Relaxed structures: Cmce Bi2TeO6(010) on F-43m BN(110)

2 cells of Bi2TeO6(010) on 6 of BN(110), with [101] along [001]; the film is strained by +0.9% and −4.9% in the plane and +2.0% along its normal. The learned potential PET-MAD placed the film on the substrate, for up to three pairs of terminations. DFT then relaxed up to 6 Å on each side of the interface, with the rest of the substrate held and the rest of the film rigid, and the same atoms of each slab alone.

The interface (66 B, 24 Bi, 66 N, 72 O and 12 Te atoms), relaxed in r2SCAN+rVV10:
240
Lattice="0 7.2211 0 -7.6592 0 0 0 0 53.76" pbc="T T F"
N -6.383 2.765 7.384
N -3.83 2.765 7.384
N -1.277 2.765 7.384
N -6.383 6.375 7.384
N -3.83 6.375 7.384
N -1.277 6.375 7.384
B -5.107 3.421 7.604
B -2.554 3.421 7.604
B -0.001 3.421 7.604
B -5.107 7.031 7.604
B -2.554 7.031 7.604
B -0.001 7.031 7.604
N -5.106 0.923 8.625
N -2.553 0.923 8.625
N 0 0.923 8.625
B -6.383 1.801 8.607
B -3.83 1.801 8.607
B -1.277 1.801 8.607
N -5.106 4.534 8.625
N -2.553 4.534 8.625
N 0 4.534 8.625
B -6.383 5.412 8.607
B -3.83 5.412 8.607
B -1.277 5.412 8.607
N -6.383 2.706 9.932
N -3.83 2.706 9.932
N -1.277 2.706 9.932
B -5.106 3.607 9.948
B -2.553 3.607 9.948
B 0 3.607 9.948
N -6.383 6.317 9.932
N -3.83 6.317 9.932
N -1.277 6.317 9.932
B -5.106 7.217 9.948
B -2.553 7.217 9.948
B 0 7.217 9.948
N -5.106 0.903 11.201
N -2.553 0.903 11.201
N 0 0.903 11.201
B -6.383 1.805 11.201
B -3.83 1.805 11.201
B -1.276 1.805 11.201
N -5.106 4.513 11.201
N -2.553 4.513 11.201
N 0 4.513 11.201
B -6.383 5.416 11.201
B -3.83 5.416 11.201
B -1.276 5.416 11.201
B -5.106 0 12.477
B -2.553 0 12.477
B 0 0 12.477
N -6.383 2.708 12.477
N -3.83 2.708 12.477
N -1.276 2.708 12.477
B -5.106 3.611 12.477
B -2.553 3.611 12.477
B 0 3.611 12.477
N -6.383 6.319 12.477
N -3.83 6.319 12.477
N -1.276 6.319 12.477
N -5.106 0.903 13.754
N -2.553 0.903 13.754
N 0 0.903 13.754
B -6.383 1.805 13.754
B -3.83 1.805 13.754
B -1.276 1.805 13.754
N -5.106 4.513 13.754
N -2.553 4.513 13.754
N 0 4.513 13.754
B -6.383 5.416 13.754
B -3.83 5.416 13.754
B -1.276 5.416 13.754
B -5.106 0 15.03
B -2.553 0 15.03
B 0 0 15.03
N -6.383 2.708 15.03
N -3.83 2.708 15.03
N -1.276 2.708 15.03
B -5.106 3.611 15.03
B -2.553 3.611 15.03
B 0 3.611 15.03
N -6.383 6.319 15.03
N -3.83 6.319 15.03
N -1.276 6.319 15.03
N -5.106 0.903 16.307
N -2.553 0.903 16.307
N 0 0.903 16.307
B -6.383 1.805 16.307
B -3.83 1.805 16.307
B -1.276 1.805 16.307
N -5.106 4.513 16.307
N -2.553 4.513 16.307
N 0 4.513 16.307
B -6.383 5.416 16.307
B -3.83 5.416 16.307
B -1.276 5.416 16.307
B -5.109 3.596 17.55
B -2.553 7.205 17.55
B -7.656 0.002 17.599
N -6.387 2.708 17.584
N -3.829 2.704 17.566
N -1.275 2.705 17.585
B -2.547 3.606 17.585
B -0.005 3.616 17.596
N -6.384 6.316 17.585
N -3.834 6.312 17.571
N -1.276 6.318 17.583
B -5.114 7.217 17.579
N -5.108 0.914 18.848
N -2.555 0.906 18.87
N 0 0.911 18.895
B -6.391 1.78 18.867
B -3.839 1.785 18.854
B -1.264 1.818 18.906
N -5.105 4.521 18.873
N -2.554 4.523 18.866
N -0.007 4.527 18.884
B -6.399 5.426 18.902
B -3.82 5.398 18.865
B -1.274 5.397 18.871
B -5.081 3.404 19.848
B -2.575 7.017 19.857
N -3.843 2.71 20.073
N -1.3 2.739 20.113
N -6.359 2.752 20.114
B -2.585 3.571 20.11
N -3.823 6.335 20.087
N -6.352 6.352 20.11
N -1.3 6.359 20.123
B -5.084 7.213 20.091
B -0.012 3.61 20.184
B -7.647 7.207 20.209
O -4.985 0.556 21.458
O -0.116 0.627 21.535
O -2.71 4.082 21.518
O -7.52 4.298 21.463
Bi -2.298 1.998 22.218
Bi -5.331 5.662 22.192
Bi -6.316 2.019 22.287
Bi -1.355 5.572 22.305
O -3.936 2.579 23.593
O -0.74 3.094 23.586
O -7.147 6.034 23.643
O -4.192 6.935 23.643
O -7.257 1.125 24.888
O -3.498 4.742 24.899
O -5.95 3.388 25.029
O -1.9 6.945 24.974
Te -0.176 2.915 25.419
Te -3.999 2.965 25.412
Te -7.639 6.543 25.429
Te -3.844 6.567 25.423
O -2.055 2.535 25.834
O -0.566 4.754 25.808
O -4.315 1.15 25.925
O -5.776 6.195 25.904
O -4.134 3.303 27.247
O -0.304 6.914 27.247
O -7.453 2.676 27.254
O -3.623 6.287 27.254
Bi -1.973 1.126 28.32
Bi -5.881 1.151 28.316
Bi -5.803 4.736 28.32
Bi -2.052 4.762 28.316
O -0.08 1.141 29.544
O -3.91 4.752 29.544
O -5.852 2.936 29.596
O -2.022 6.547 29.596
O -3.935 1.136 29.656
O -2.017 2.958 29.71
O -0.106 4.747 29.656
O -5.846 6.569 29.71
Bi -3.895 2.932 30.923
Bi -0.142 2.963 30.941
Bi -0.066 6.542 30.923
Bi -3.972 6.573 30.941
O -5.649 0.796 31.997
O -2.336 1.405 32.012
O -1.82 4.406 31.997
O -6.165 5.015 32.012
O -5.464 2.939 33.306
O -1.634 6.549 33.306
O -0.105 1.485 33.447
O -3.934 5.096 33.447
Te -5.845 1.139 33.827
Te -2.015 1.135 33.834
Te -5.844 4.746 33.834
Te -2.015 4.75 33.827
O -3.925 0.803 34.213
O -0.096 4.414 34.213
O -2.391 2.949 34.344
O -6.22 6.559 34.344
O -1.709 0.871 35.662
O -6.048 1.498 35.655
O -5.538 4.482 35.662
O -2.219 5.109 35.655
Bi -0.058 2.931 36.728
Bi -3.967 2.956 36.724
Bi -3.888 6.541 36.728
Bi -0.137 6.567 36.724
O -0.107 1.131 38.004
O -5.825 2.947 37.952
O -3.937 4.742 38.004
O -1.995 6.557 37.952
O -3.932 1.153 38.118
O -2.021 2.941 38.064
O -0.102 4.763 38.118
O -5.85 6.552 38.064
Bi -5.81 1.127 39.331
Bi -2.057 1.157 39.349
Bi -1.981 4.737 39.331
Bi -5.886 4.768 39.349
O -3.734 2.601 40.405
O -0.421 3.21 40.42
O -7.564 6.211 40.405
O -4.25 6.82 40.42
O -7.31 1.138 41.73
O -3.48 4.749 41.73
O -5.854 3.351 41.794
O -2.025 6.961 41.794
Te -3.951 2.957 42.244
Te -0.121 6.568 42.244
Te -0.094 2.948 42.259
Te -3.924 6.559 42.259
O -2.009 2.544 42.722
O -5.839 6.155 42.722
O -4.358 1.157 42.834
O -0.529 4.768 42.834
O -4.258 3.5 44.034
O -0.429 7.111 44.034
O -7.234 2.628 44.053
O -3.405 6.238 44.053
Bi -2.02 0.823 45.319
Bi -5.849 4.433 45.319
Bi -6.333 1.067 45.423
Bi -2.504 4.678 45.423
O -0.41 1.549 46.391
O -5.506 2.702 46.355
O -4.24 5.16 46.391
O -1.677 6.312 46.355

The strained slab of Cmce Bi2TeO6(010) alone (24 Bi, 72 O and 12 Te atoms), relaxed in r2SCAN+rVV10:
108
Lattice="0 7.2211 0 -7.6592 0 0 0 0 38.4" pbc="T T F"
O -0.061 4.52 6.631
O -6.259 7.066 6.69
O -2.045 2.491 6.772
O -1.968 7.069 7.241
Bi -3.651 1.128 7.353
Bi -0.238 1 7.555
Bi -1.826 4.379 7.71
Bi -6.092 5.251 7.655
O -3.606 2.626 8.993
O -0.389 3.358 9.015
O -7.57 6.222 8.973
O -4.323 6.942 9.003
O -7.331 1.209 10.249
O -3.453 4.815 10.307
O -5.835 3.439 10.448
O -1.98 7.055 10.456
Te -3.918 3.021 10.806
Te -0.078 3.029 10.829
Te -3.884 6.633 10.798
Te -0.078 6.637 10.833
O -1.979 2.659 11.226
O -5.828 6.251 11.179
O -4.317 1.222 11.303
O -0.503 4.846 11.295
O -4.118 3.384 12.645
O -0.288 6.995 12.645
O -7.437 2.757 12.652
O -3.607 6.368 12.652
Bi -5.865 1.232 13.714
Bi -1.957 1.206 13.718
Bi -5.786 4.817 13.718
Bi -2.036 4.842 13.714
O -0.064 1.222 14.941
O -3.894 4.833 14.941
O -5.836 3.017 14.994
O -2.006 6.628 14.994
O -3.919 1.217 15.054
O -2.001 3.039 15.108
O -0.09 4.827 15.054
O -5.83 6.649 15.108
Bi -3.879 3.013 16.321
Bi -0.126 3.044 16.338
Bi -0.05 6.623 16.321
Bi -3.956 6.654 16.338
O -5.633 0.876 17.394
O -2.32 1.485 17.41
O -1.803 4.487 17.394
O -6.149 5.096 17.41
O -5.447 3.019 18.704
O -1.618 6.63 18.704
O -0.089 1.566 18.845
O -3.918 5.176 18.845
Te -5.829 1.22 19.225
Te -1.999 1.216 19.232
Te -5.828 4.827 19.232
Te -1.999 4.83 19.225
O -3.909 0.884 19.611
O -0.08 4.494 19.611
O -2.374 3.029 19.742
O -6.204 6.64 19.742
O -1.692 0.952 21.06
O -6.032 1.579 21.053
O -5.522 4.562 21.06
O -2.203 5.189 21.053
Bi -3.95 3.037 22.122
Bi -0.042 3.012 22.126
Bi -3.872 6.622 22.126
Bi -0.121 6.648 22.122
O -5.809 3.027 23.35
O -1.979 6.638 23.35
O -0.091 1.212 23.402
O -3.921 4.822 23.402
O -3.916 1.234 23.516
O -2.004 3.022 23.462
O -0.086 4.844 23.516
O -5.834 6.633 23.462
Bi -5.794 1.207 24.729
Bi -2.041 1.238 24.746
Bi -5.87 4.849 24.746
Bi -1.965 4.818 24.729
O -3.718 2.682 25.802
O -0.405 3.291 25.818
O -7.548 6.292 25.802
O -4.234 6.901 25.818
O -7.294 1.219 27.127
O -3.464 4.83 27.127
O -5.838 3.431 27.192
O -2.009 7.042 27.192
Te -3.935 3.038 27.642
Te -0.105 6.648 27.642
Te -0.078 3.029 27.657
Te -3.908 6.639 27.657
O -1.993 2.625 28.12
O -5.823 6.235 28.12
O -4.342 1.238 28.232
O -0.513 4.849 28.232
O -4.242 3.581 29.432
O -0.412 7.192 29.432
O -7.218 2.708 29.45
O -3.389 6.319 29.45
Bi -2.004 0.903 30.717
Bi -5.833 4.514 30.717
Bi -6.317 1.148 30.82
Bi -2.488 4.759 30.82
O -0.394 1.63 31.789
O -5.49 2.783 31.753
O -4.224 5.241 31.789
O -1.661 6.393 31.753
